Relaxed structures from a DFT study of an O vacancy near the interface of HfO2/SiO2 on Si(110)

They can include metastable forms and reference structures, such as a clean host or a free molecule. Learned potentials proposed many of the starting structures, and made any amorphous part.

A periodic cell (H4Hf34O129Si122), relaxed in r2SCAN:
289
Lattice="10.8885 0 0 0 11.549 0 -0.6497 0.8591 35.8661" pbc="T T T"
Si 2.405 5.845 0.167
Si 8.023 5.992 0.248
Si 6.707 7.963 0.25
Si 2.553 9.857 0.244
Si 6.763 3.951 0.322
Si 1.19 7.904 0.32
Si 7.904 10.023 0.327
Si 2.585 2.126 0.447
Si 1.231 0.217 0.543
Si 6.498 0.364 0.513
Si 8.104 2.036 0.494
Si 1.106 3.933 0.523
Si 3.926 5.955 2.076
Si 5.303 7.901 2.178
Si 3.887 9.796 2.22
Si 5.356 4.061 2.254
Si 9.333 5.971 2.253
Si 10.722 7.907 2.277
Si 9.326 9.843 2.26
Si 5.181 0.201 2.392
Si 10.763 0.162 2.436
Si 9.432 2.09 2.4
Si 3.929 2.174 2.358
Si 10.692 4.047 2.431
Si 2.585 5.98 4.107
Si 6.635 0.181 4.237
Si 7.981 2.113 4.245
Si 6.655 4.066 4.213
Si 8.004 5.989 4.194
Si 1.182 7.886 4.205
Si 6.612 7.886 4.159
Si 2.561 9.789 4.191
Si 7.988 9.802 4.204
Si 1.239 0.181 4.294
Si 2.538 2.153 4.252
Si 1.199 4.083 4.297
Si 5.271 0.196 6.144
Si 3.923 2.133 6.146
Si 5.277 4.059 6.123
Si 3.904 5.976 6.09
Si 9.349 5.985 6.131
Si 5.273 7.887 6.098
Si 10.731 7.891 6.147
Si 3.927 9.809 6.12
Si 9.348 9.807 6.143
Si 10.712 0.19 6.152
Si 9.358 2.127 6.17
Si 10.714 4.065 6.213
Si 1.213 0.192 8.026
Si 7.976 5.983 8.039
Si 6.596 7.888 8.039
Si 6.619 0.204 8.068
Si 2.56 2.13 8.066
Si 7.988 2.131 8.099
Si 1.197 4.051 8.14
Si 6.622 4.051 8.055
Si 2.567 5.964 8.063
Si 1.215 7.903 8.063
Si 2.573 9.821 8.057
Si 7.961 9.808 8.067
Si 9.398 5.999 9.907
Si 10.679 11.728 9.865
Si 3.872 2.138 10.02
Si 9.389 2.125 10.011
Si 5.29 4.03 10
Si 3.898 5.936 10.033
Si -0.155 7.92 9.972
Si 5.234 7.887 9.97
Si 3.896 9.828 10.023
Si 9.332 9.817 9.985
Si 5.254 11.756 9.986
Si -0.175 4.075 10.076
Si 2.338 2.167 11.847
Si 6.84 4.026 11.798
Si 8.07 6.005 11.8
Si 6.681 7.883 11.813
Si 1.093 11.728 11.755
Si 1.215 7.874 11.888
Si 6.652 11.774 11.868
Si 8.095 2.062 11.98
Si 2.522 5.949 11.988
Si 2.499 9.845 11.952
Si 8.011 9.826 11.956
Si 1.009 4.075 12.143
Si 5.347 4.104 13.509
Si 5.132 0.435 13.619
Si 3.811 2.338 13.583
Si 5.365 8.015 13.723
Si 4.064 9.926 13.727
Si -0.165 11.699 13.708
Si 4.048 6.017 13.796
Si 9.256 6.006 13.809
Si -0.104 7.798 13.803
Si 9.437 9.682 13.88
Si 9.212 1.903 14.111
Si 10.409 4.003 14.17
O 1.203 11.836 14.677
H 5.825 0.679 14.887
H 8.257 6.222 14.896
O 3.253 2.782 15.109
O 6.282 8.344 15.054
O 5.607 3.953 15.18
O 0.799 7.838 15.213
O 3.473 5.476 15.28
O 8.706 9.294 15.324
O 3.732 9.717 15.337
O 8.239 1.479 15.4
O 0.162 4.257 15.7
Si 4.08 4.031 15.817
Si 7.232 9.233 16.011
O 6.844 10.807 16.148
Si 1.207 11.56 16.257
O 0.37 10.185 16.448
Si 7.639 0.595 16.644
Si 0.871 8.649 16.601
Si 3.389 9.933 16.877
O 2.654 11.38 16.942
O 0.483 1.215 16.995
Si -0.221 4.528 17.237
O 2.366 8.711 17.225
O 4.036 3.913 17.404
O 9.318 5.424 17.42
O 6.576 1.456 17.535
O 7.132 8.543 17.461
O 8.825 11.664 17.644
O -0.088 8.018 17.711
O 0.997 5.259 18.024
O 4.509 9.945 18.037
O 10.356 3.185 18.081
Si 0.467 1.971 18.401
Si 8.591 5.849 18.783
O 6.998 5.999 18.811
O 1.933 2.358 18.982
Si 6.553 1.825 19.12
O 8.966 7.404 19.24
Hf 3.664 3.616 19.3
Si 10.491 8.027 19.279
Hf 6.805 8.087 19.325
O 7.3 3.214 19.373
O 4.636 7.816 19.496
Hf 9.21 11.17 19.503
Si 1.205 5.517 19.628
Si 4.25 9.429 19.571
O -0.057 1.034 19.65
O 5.018 2.012 19.724
O 2.807 5.535 19.837
O 7.916 9.666 19.906
O 7.323 0.645 19.968
O 0.584 6.977 20.02
O 10.498 9.467 20.012
O 8.965 5.055 20.144
O 2.853 9.891 20.173
O 5.006 4.701 20.421
O 0.536 4.369 20.53
O 5.53 9.844 20.493
Hf 6.971 4.595 20.761
Hf 1.629 1.46 21.097
O 3.021 2.936 21.127
Hf 4.271 6.52 21.168
O 6.454 6.795 21.214
Hf 7.003 10.778 21.586
O 9.089 11.33 21.552
O 3.204 12.032 21.831
Hf 4.607 2.103 22.002
Hf 10.068 4.788 21.98
O 3.108 7.958 21.98
O 0.764 11.207 22.007
O 6.396 3.063 22.056
O 9.534 7.431 22.176
Hf 2.521 10.001 22.175
Hf 10.021 9.424 22.259
O 8.014 5.058 22.556
O 7.843 9.239 22.589
O 5.672 11.951 22.559
O 9.494 2.975 22.74
O 3.394 5.547 22.742
O 1.052 2.167 22.837
Hf 7.654 7.149 22.905
O 0.572 5.588 23.019
O 0.984 8.787 22.981
Hf 10.162 0.913 23.25
Hf 1.841 6.995 23.476
O 3.788 2.906 23.715
Hf 7.606 2.957 23.747
O 3.891 9.972 23.714
O 8.256 1.026 23.852
O 9.834 10.517 23.907
O 6.026 4.672 24.469
Hf 4.068 4.89 24.513
Hf 5.031 8.48 24.634
Hf 5.01 11.671 24.563
Hf 1.96 2.313 24.745
O 3.506 7.096 24.747
O 6.356 10.167 24.659
O 6.064 1.869 24.764
O 8.425 6.637 24.776
O 0.231 1.173 25.019
O 3.166 0.76 25.242
O 2.146 4.297 25.278
O 0.803 6.83 25.384
Hf 8.324 10.508 25.426
O 7.985 3.489 25.667
O 9.738 9.152 25.979
Hf 7.207 5.433 26.054
O 5.948 7.061 26.072
Hf 9.87 7.283 26.117
O 8.934 12.017 26.465
O 4.625 9.225 26.616
O 5.298 11.802 26.635
Hf 6.467 2.32 26.726
O 3.941 5.43 26.664
Hf 1.812 5.671 26.84
O 1.65 2.051 26.888
Hf -0.054 12.072 27.045
O 7.442 9.836 27.11
O 4.43 2.563 27.185
Hf 3.299 0.786 27.408
O 6.282 4.245 27.432
O 8.638 6.127 27.36
O 1.783 10.831 27.368
Hf 4.536 7.35 27.497
O 0.191 4.655 27.571
O 2.518 7.564 27.596
O -0.048 7.384 27.991
Hf 5.796 10.218 27.951
Hf 1.171 9.03 28.262
Hf 4.448 4.179 28.421
O 6.843 1.599 28.501
O -0.386 1.747 28.49
O 2.505 4.557 28.505
O -0.465 10.441 28.453
Hf 1.083 3.034 28.705
Hf 9.825 5.66 28.998
O 5.418 8.513 28.982
O 4.327 11.431 29.021
O 4.959 6.053 29.055
O 2.667 1.82 29.271
O 8.291 4.627 29.746
O 8.062 11.274 29.657
Si 9.531 10.612 29.806
Si 7.338 1.145 29.959
O 0.23 4.315 30.144
O 1.777 8.958 30.077
O 4.726 3.283 30.306
O 9.22 9.132 30.274
Hf 4.132 1.131 30.598
O 8.372 2.184 30.61
O 9.805 6.727 30.668
Hf 5.401 7.204 30.665
O 6.062 0.903 30.915
O -0.454 11.44 30.858
Si 8.201 3.729 31.077
O 7.273 7.494 31.073
Si 8.83 7.885 31.2
O 4.022 8.378 31.394
Si 2.426 8.463 31.494
O 0.45 2.277 31.64
Si 0.081 3.864 31.713
Si 5.221 4.026 31.713
O 4.858 5.573 31.729
O 6.817 3.873 31.892
O 1.823 7.011 31.888
Si -0.211 0.859 32.114
O 9.419 4.053 32.122
O 3.301 11.75 32.117
O 1.127 4.633 32.674
O 9.056 8.368 32.73
O 2.013 9.475 32.676
O 4.437 3.067 32.794
O 9.286 1.079 32.907
Si 2.291 10.999 33.133
O 0.861 11.742 33.107
Si 1.308 6.18 33.166
O -0.159 6.621 33.655
Si 9.605 7.688 34.066
Si 4.354 3.037 34.425
Si 8.965 1.136 34.482
O 2.291 6.402 34.461
O 2.765 10.931 34.697
O 8.425 6.901 34.846
O 8.138 2.475 34.894
O 2.808 3.052 34.901
O 5.114 4.391 34.925
H 5.145 8.799 34.931
O 8.187 11.314 34.89
O 5.032 1.671 34.99
O -0.617 8.834 34.997
O -0.506 1.257 35.211
H -0.495 4.622 35.255

A periodic cell (H4Hf34O129Si122, charge +1, net moment 1 μB), relaxed in r2SCAN:
289
Lattice="10.8885 0 0 0 11.549 0 -0.6497 0.8591 35.8661" pbc="T T T"
Si 2.414 5.879 0.187
Si 8.037 5.991 0.248
Si 6.712 7.958 0.224
Si 6.77 3.959 0.31
Si 1.188 7.928 0.327
Si 2.575 9.865 0.254
Si 7.9 10.025 0.283
Si 2.591 2.14 0.407
Si 1.247 0.222 0.539
Si 6.497 0.366 0.476
Si 8.104 2.038 0.474
Si 1.117 3.952 0.492
Si 3.931 5.96 2.079
Si 5.353 4.059 2.235
Si 9.337 5.97 2.249
Si 5.312 7.9 2.159
Si 3.896 9.793 2.223
Si 9.323 9.851 2.225
Si 3.925 2.174 2.327
Si 10.714 7.915 2.271
Si 5.181 0.204 2.361
Si 10.771 0.162 2.426
Si 9.436 2.087 2.38
Si 10.696 4.045 2.402
Si 2.578 5.974 4.097
Si 6.615 7.882 4.138
Si 6.631 0.178 4.209
Si 2.534 2.146 4.225
Si 7.981 2.107 4.224
Si 6.652 4.057 4.195
Si 8 5.981 4.182
Si 1.178 7.881 4.194
Si 2.558 9.783 4.185
Si 7.985 9.801 4.172
Si 1.237 0.174 4.287
Si 1.195 4.074 4.273
Si 5.263 0.184 6.115
Si 10.703 0.177 6.138
Si 3.916 2.12 6.12
Si 5.27 4.045 6.102
Si 3.898 5.962 6.073
Si 9.342 5.97 6.115
Si 5.265 7.874 6.072
Si 10.72 7.878 6.13
Si 3.92 9.796 6.11
Si 9.34 9.795 6.113
Si 9.349 2.113 6.154
Si 10.705 4.05 6.189
Si 2.546 2.109 8.035
Si 6.612 4.03 8.036
Si 2.553 5.943 8.04
Si 7.964 5.962 8.019
Si 1.202 7.881 8.044
Si 6.585 7.867 8.01
Si 2.557 9.801 8.043
Si 7.948 9.787 8.032
Si 1.199 11.721 8.012
Si 6.606 11.732 8.039
Si 7.975 2.109 8.082
Si 1.183 4.029 8.115
Si 9.38 5.972 9.889
Si 5.213 7.86 9.934
Si 9.318 9.788 9.947
Si 10.662 11.701 9.851
Si 3.859 2.109 9.985
Si 9.37 2.096 10.001
Si 5.271 4.001 9.975
Si 10.691 4.045 10.048
Si 3.88 5.906 10.007
Si -0.17 7.893 9.951
Si 3.876 9.8 10.009
Si 5.234 11.725 9.951
Si 1.08 11.7 11.739
Si 2.322 2.136 11.806
Si 6.808 3.991 11.782
Si 8.039 5.965 11.774
Si 6.658 7.851 11.772
Si 6.632 11.735 11.829
Si 1.2 7.839 11.869
Si 2.481 9.815 11.948
Si 7.999 9.79 11.913
Si 8.059 2.026 11.968
Si 2.494 5.907 11.956
Si 0.981 4.032 12.112
Si 3.784 2.3 13.546
Si 5.318 4.067 13.499
Si 5.124 0.409 13.586
Si 5.319 7.969 13.663
Si 4.052 9.903 13.72
Si -0.187 11.683 13.683
Si 4.007 5.973 13.765
Si 9.222 5.95 13.781
Si -0.127 7.726 13.774
Si 9.45 9.646 13.817
Si 9.154 1.839 14.108
Si 10.367 3.937 14.134
O 1.134 11.879 14.708
H 5.843 0.693 14.834
H 8.239 6.174 14.882
O 6.262 8.266 14.988
O 3.202 2.738 15.068
O 5.556 3.915 15.181
O 0.755 7.695 15.204
O 3.424 5.443 15.258
O 8.678 9.304 15.254
O 3.759 9.718 15.347
O 8.24 1.379 15.447
O 0.13 4.169 15.673
Si 4.014 3.988 15.778
Si 7.207 9.187 15.901
O 6.754 10.73 16.123
O 0.342 10.066 16.329
Si 1.118 11.482 16.258
Si 0.848 8.551 16.559
Si 7.563 0.499 16.65
Si 3.341 9.899 16.867
O 2.564 11.32 16.956
O 0.306 1.009 17.098
Si -0.251 4.437 17.201
O 2.348 8.636 17.175
O 7.163 8.444 17.343
O 3.924 3.846 17.371
O 9.287 5.335 17.415
O 6.499 1.37 17.536
O -0.117 7.98 17.709
O 8.662 11.496 17.728
O 0.95 5.207 17.985
O 10.314 3.114 18.069
O 4.434 9.92 18.071
Si 0.3 1.828 18.46
Si 8.599 5.713 18.802
O 6.993 5.831 18.842
O 1.796 2.167 19.037
Si 6.453 1.717 19.124
Hf 6.763 7.902 19.115
Hf 3.568 3.48 19.248
O 8.908 7.302 19.231
Si 10.412 7.992 19.257
O 7.251 3.073 19.418
Si 1.162 5.493 19.573
O 4.719 7.884 19.565
Si 4.072 9.436 19.589
Hf 8.937 11.097 19.624
O -0.323 0.999 19.745
O 4.91 1.935 19.695
O 2.769 5.524 19.754
O 7.132 0.519 20.019
O 0.49 6.925 20.016
O 10.276 9.424 19.997
O 7.459 9.514 19.997
O 2.556 9.661 20.066
O 8.977 4.934 20.166
O 4.945 4.532 20.334
O 0.576 4.283 20.464
Hf 6.93 4.484 20.781
O 4.879 10.165 20.793
Hf 1.526 1.481 21.134
O 2.937 2.939 21.129
Hf 4.19 6.376 21.063
O 6.263 6.474 21.363
Hf 6.65 10.526 21.721
O 8.759 11.004 21.699
O 3.132 12.053 21.788
Hf 10.134 4.553 21.94
Hf 4.547 2.127 21.997
O 3.29 7.936 21.992
O 0.675 11.282 22.039
O 6.354 3.067 22.13
Hf 2.728 9.99 22.096
O 9.112 7.945 22.318
Hf 10.224 9.555 22.296
O 8.152 4.97 22.543
O 5.642 12.036 22.648
O 9.461 2.787 22.678
O 3.379 5.519 22.722
O 6.474 8.778 22.748
O 0.451 5.767 22.848
O 1.04 2.257 22.912
O 1.154 8.818 22.91
Hf 7.554 6.967 22.979
Hf 10.209 0.928 23.419
Hf 1.917 6.992 23.446
O 3.807 2.955 23.726
O 4.007 10.052 23.716
Hf 7.617 2.921 23.792
O 9.818 10.487 23.969
O 8.351 1.054 24.128
O 6.104 4.914 24.403
Hf 4.125 4.963 24.539
Hf 5.274 8.571 24.543
O 3.7 7.144 24.634
Hf 5.054 11.737 24.647
O 6.542 10.345 24.731
O 6.071 1.975 24.82
Hf 2.02 2.391 24.803
O 8.539 6.62 24.782
O 0.319 1.187 25.107
O 3.224 0.847 25.311
O 2.178 4.39 25.283
O 0.904 6.887 25.317
Hf 8.424 10.627 25.608
O 8.009 3.563 25.66
Hf 7.295 5.503 26.094
O 6.106 7.181 26.058
Hf 9.964 7.327 26.101
O 9.814 9.199 26.094
O 4.745 9.334 26.491
O 3.998 5.521 26.633
O 9.054 12.128 26.641
O 5.363 11.93 26.703
Hf 6.521 2.394 26.792
O 1.714 2.156 26.95
Hf 1.846 5.773 26.888
O 4.489 2.682 27.207
Hf 0.06 12.165 27.181
O 7.517 9.955 27.26
O 8.726 6.217 27.371
Hf 4.608 7.452 27.405
O 1.89 10.925 27.436
Hf 3.37 0.91 27.49
O 6.348 4.327 27.45
O 2.606 7.692 27.507
O 0.256 4.689 27.59
O 0.131 7.348 27.936
Hf 5.798 10.307 27.957
Hf 1.248 9.1 28.258
Hf 4.516 4.288 28.46
O 2.579 4.701 28.541
O -0.361 10.51 28.512
O 6.926 1.686 28.559
O -0.264 1.825 28.633
Hf 1.171 3.148 28.781
O 5.342 8.625 28.945
Hf 9.886 5.72 29.026
O 5.043 6.172 28.987
O 4.404 11.538 29.077
O 2.777 1.951 29.322
O 8.207 11.396 29.74
O 8.345 4.712 29.772
Si 9.657 10.712 29.885
Si 7.434 1.236 30.02
O 1.861 8.985 30.052
O 0.298 4.427 30.184
O 4.85 3.38 30.301
O 9.341 9.239 30.356
O 9.848 6.826 30.649
Hf 5.429 7.306 30.631
Hf 4.232 1.236 30.677
O 8.437 2.3 30.669
O -0.28 11.517 30.905
O 6.153 0.98 30.968
O 7.309 7.618 30.953
Si 8.261 3.841 31.127
Si 8.863 7.97 31.201
O 4.084 8.479 31.422
Si 2.486 8.546 31.504
O 0.509 2.382 31.669
Si 5.289 4.126 31.726
O 4.9 5.668 31.687
Si 0.145 3.964 31.757
O 6.881 4.003 31.947
O 1.892 7.094 31.905
Si -0.112 0.952 32.163
O 9.485 4.177 32.158
O 3.398 11.825 32.165
O 2.023 9.59 32.632
O 1.211 4.718 32.697
O 4.476 3.124 32.752
O 9 8.367 32.758
O 9.353 1.12 32.905
Si 1.367 6.269 33.184
Si 2.366 11.076 33.168
O 0.973 11.889 33.175
O -0.119 6.692 33.624
Si 9.614 7.707 34.08
Si 4.371 3.062 34.397
Si 8.965 1.142 34.471
O 2.334 6.488 34.481
O 2.827 10.925 34.724
O 8.161 11.322 34.827
O 5.046 1.69 34.942
O 8.143 2.488 34.869
O 2.822 3.068 34.858
O 5.13 4.415 34.893
O 8.47 6.879 34.866
H 5.152 8.778 34.906
O -0.616 8.867 34.996
O -0.531 1.226 35.243
H -0.478 4.658 35.216

A periodic cell (H4Hf34O129Si122, charge +2), relaxed in r2SCAN:
289
Lattice="10.8885 0 0 0 11.549 0 -0.6497 0.8591 35.8661" pbc="T T T"
Si 2.425 5.882 0.196
Si 8.046 6.009 0.229
Si 6.721 7.974 0.233
Si 6.778 3.971 0.301
Si 1.207 7.934 0.331
Si 2.576 9.881 0.262
Si 7.918 10.035 0.3
Si 2.607 2.145 0.416
Si 6.512 0.371 0.49
Si 8.108 2.054 0.504
Si 1.13 3.955 0.5
Si 1.253 0.236 0.555
Si 3.944 5.967 2.087
Si 5.366 4.068 2.233
Si 9.348 5.976 2.237
Si 5.323 7.907 2.17
Si 3.908 9.8 2.227
Si 9.335 9.854 2.24
Si 3.94 2.182 2.334
Si 10.727 7.919 2.273
Si 5.193 0.21 2.37
Si 10.772 0.172 2.436
Si 9.441 2.099 2.404
Si 10.707 4.051 2.409
Si 2.591 5.978 4.106
Si 6.626 7.884 4.149
Si 6.642 0.181 4.22
Si 7.988 2.112 4.246
Si 2.545 2.15 4.232
Si 6.663 4.063 4.198
Si 8.014 5.984 4.179
Si 1.19 7.883 4.2
Si 2.568 9.786 4.19
Si 7.996 9.803 4.186
Si 1.248 0.178 4.293
Si 1.207 4.079 4.281
Si 5.273 0.183 6.126
Si 10.716 0.176 6.149
Si 3.929 2.121 6.129
Si 5.282 4.046 6.11
Si 3.911 5.962 6.084
Si 9.354 5.97 6.119
Si 5.277 7.874 6.085
Si 10.732 7.877 6.137
Si 3.931 9.796 6.12
Si 9.353 9.795 6.126
Si 9.362 2.113 6.171
Si 10.717 4.051 6.197
Si 2.559 2.106 8.046
Si 6.627 4.027 8.045
Si 7.978 5.96 8.026
Si 6.597 7.864 8.026
Si 7.962 9.784 8.047
Si 1.212 11.717 8.025
Si 6.619 11.727 8.05
Si 7.987 2.103 8.099
Si 1.196 4.026 8.124
Si 2.565 5.94 8.053
Si 1.215 7.878 8.054
Si 2.569 9.796 8.058
Si 9.392 5.968 9.901
Si 10.679 11.691 9.87
Si 3.874 2.101 9.995
Si 9.384 2.087 10.018
Si 5.283 3.995 9.985
Si 3.894 5.9 10.02
Si -0.155 7.888 9.964
Si 5.228 7.854 9.955
Si 3.889 9.793 10.028
Si 9.331 9.78 9.965
Si 5.248 11.715 9.961
Si 10.7 4.039 10.054
Si 2.336 2.123 11.816
Si 6.819 3.985 11.794
Si 8.052 5.959 11.789
Si 6.668 7.843 11.801
Si 1.098 11.685 11.761
Si 6.646 11.721 11.839
Si 1.219 7.834 11.882
Si 8.017 9.777 11.938
Si 8.064 2.016 11.98
Si 2.506 5.896 11.968
Si 2.509 9.806 11.982
Si 0.995 4.019 12.112
Si 5.331 4.056 13.514
Si 5.147 0.406 13.602
Si 3.796 2.288 13.557
Si 5.333 7.947 13.702
Si -0.177 11.672 13.702
Si 9.244 5.932 13.793
Si 4.013 5.958 13.782
Si -0.1 7.706 13.79
Si 9.469 9.625 13.847
Si 4.084 9.898 13.768
Si 9.155 1.82 14.119
Si 10.382 3.909 14.122
O 1.138 11.898 14.738
H 5.875 0.734 14.836
H 8.265 6.153 14.899
O 6.276 8.201 15.045
O 3.215 2.717 15.087
O 5.57 3.901 15.202
O 0.802 7.663 15.217
O 3.432 5.427 15.281
O 8.692 9.274 15.287
O 3.8 9.743 15.407
O 8.253 1.358 15.481
O 0.167 4.123 15.664
Si 4.025 3.971 15.782
Si 7.218 9.155 15.923
O 6.745 10.696 16.106
O 0.372 10.038 16.314
Si 1.118 11.468 16.275
Si 7.537 0.466 16.644
Si 0.887 8.532 16.56
Si 3.357 9.917 16.917
O 2.554 11.325 17.005
O 0.256 0.945 17.135
Si -0.219 4.41 17.178
O 2.374 8.638 17.215
O 3.929 3.824 17.385
O 9.323 5.318 17.389
O 7.172 8.471 17.405
O 6.452 1.316 17.535
O -0.102 7.975 17.705
O 8.6 11.453 17.769
O 0.982 5.198 17.958
O 10.333 3.107 18.076
O 4.441 9.956 18.145
Si 0.258 1.785 18.478
Si 8.612 5.68 18.763
O 7.004 5.772 18.803
Si 6.407 1.653 19.118
O 1.769 2.108 19.054
Hf 6.759 7.847 19.145
Hf 3.526 3.459 19.235
O 8.908 7.265 19.218
Si 10.4 7.979 19.239
O 7.227 3.002 19.409
Si 1.183 5.512 19.535
O 4.704 7.863 19.575
Si 4.08 9.421 19.639
O 4.869 1.911 19.699
O 2.789 5.535 19.742
Hf 8.837 11.074 19.66
O 10.503 0.98 19.774
O 0.495 6.924 20.005
O 10.222 9.4 20.004
O 7.06 12.012 20.043
O 8.985 4.888 20.13
O 2.553 9.668 20.084
O 7.368 9.429 20.151
O 0.619 4.284 20.419
O 4.924 4.479 20.367
Hf 6.928 4.44 20.721
O 4.846 10.053 20.945
Hf 1.529 1.442 21.121
O 2.909 2.921 21.137
Hf 4.2 6.361 21.052
O 6.305 6.449 21.278
O 8.672 10.924 21.759
O 3.133 12.032 21.786
Hf 10.168 4.48 21.87
Hf 6.612 10.385 21.929
Hf 4.548 2.128 21.957
O 3.263 7.906 21.992
O 0.663 11.235 22.03
O 6.366 3.061 22.134
Hf 2.706 9.969 22.093
O 9.067 7.868 22.251
Hf 10.191 9.493 22.252
O 8.194 4.897 22.512
O 9.5 2.694 22.589
O 5.638 12.039 22.622
O 3.369 5.513 22.727
O 0.416 5.717 22.831
O 1.064 2.215 22.923
O 1.113 8.771 22.874
Hf 7.585 6.834 22.969
O 6.338 8.48 22.985
Hf 10.268 0.872 23.409
Hf 1.872 6.954 23.417
Hf 7.693 2.856 23.708
O 3.835 2.973 23.729
O 3.958 10.092 23.77
O 9.833 10.431 23.941
O 8.406 1.028 24.145
O 6.093 5.37 24.244
Hf 4.134 4.98 24.515
O 6.57 10.402 24.517
O 3.645 7.18 24.629
Hf 5.095 8.634 24.638
Hf 5.084 11.818 24.638
O 6.093 2.042 24.763
Hf 2.034 2.403 24.811
O 8.534 6.753 24.774
O 0.34 1.155 25.111
O 3.253 0.868 25.325
O 2.182 4.421 25.262
O 0.885 6.903 25.295
O 7.949 3.693 25.517
Hf 8.446 10.652 25.549
O 6.068 7.3 26.041
Hf 7.287 5.612 26.058
Hf 9.986 7.418 26.11
O 9.919 9.3 26.132
O 4.706 9.429 26.533
O 4.005 5.571 26.616
O 9.03 12.128 26.647
Hf 6.526 2.461 26.747
O 5.483 11.969 26.677
O 1.718 2.167 26.939
Hf 1.844 5.803 26.878
O 7.479 9.862 27.088
O 4.497 2.705 27.164
Hf 0.052 12.155 27.182
O 6.311 4.412 27.346
O 8.72 6.276 27.339
Hf 3.385 0.924 27.49
Hf 4.61 7.486 27.463
O 2.62 7.726 27.523
O 1.883 10.953 27.46
O 0.26 4.704 27.575
O 0.158 7.354 27.908
Hf 5.88 10.342 27.989
Hf 1.235 9.132 28.268
Hf 4.515 4.3 28.444
O 2.586 4.703 28.506
O -0.395 10.503 28.529
O -0.27 1.84 28.608
O 6.911 1.917 28.562
Hf 1.161 3.163 28.776
Hf 9.882 5.741 29.009
O 5.025 6.185 29.006
O 5.428 8.647 28.954
O 4.445 11.578 29.048
O 2.781 1.959 29.298
O 8.101 11.465 29.527
O 8.349 4.729 29.748
Si 9.524 10.727 29.832
Si 7.409 1.32 29.972
O 1.821 8.996 30.064
O 0.299 4.463 30.166
O 4.819 3.411 30.292
O 9.046 9.293 30.289
O 9.85 6.927 30.564
Hf 4.222 1.266 30.686
O 8.454 2.314 30.662
Hf 5.413 7.289 30.679
O 6.152 1.022 30.933
O -0.465 11.527 30.891
Si 8.261 3.861 31.112
O 7.286 7.511 31.068
Si 8.82 7.993 31.198
O 4.062 8.496 31.386
Si 2.463 8.545 31.511
O 0.465 2.384 31.595
Si 0.141 3.975 31.738
Si 5.271 4.127 31.733
O 4.859 5.665 31.714
O 6.87 4.02 31.907
O 1.891 7.085 31.9
Si -0.182 0.968 32.129
O 9.483 4.216 32.132
O 3.378 11.822 32.134
O 2.019 9.585 32.641
O 4.483 3.094 32.742
O 1.216 4.707 32.68
O 9.078 8.424 32.723
O 9.323 1.183 32.919
O 0.936 11.881 33.08
Si 1.364 6.259 33.187
Si 2.335 11.089 33.15
O -0.131 6.678 33.597
Si 9.632 7.727 34.062
Si 4.385 3.049 34.403
Si 8.981 1.167 34.498
O 2.329 6.484 34.477
O 2.788 10.976 34.703
O 8.452 6.927 34.819
O 8.184 11.342 34.846
O 5.067 1.681 34.942
O 8.17 2.512 34.908
O 2.837 3.062 34.859
O 5.153 4.407 34.87
H 5.159 8.805 34.914
O -0.581 8.868 34.983
O -0.486 1.229 35.216
H -0.461 4.667 35.219
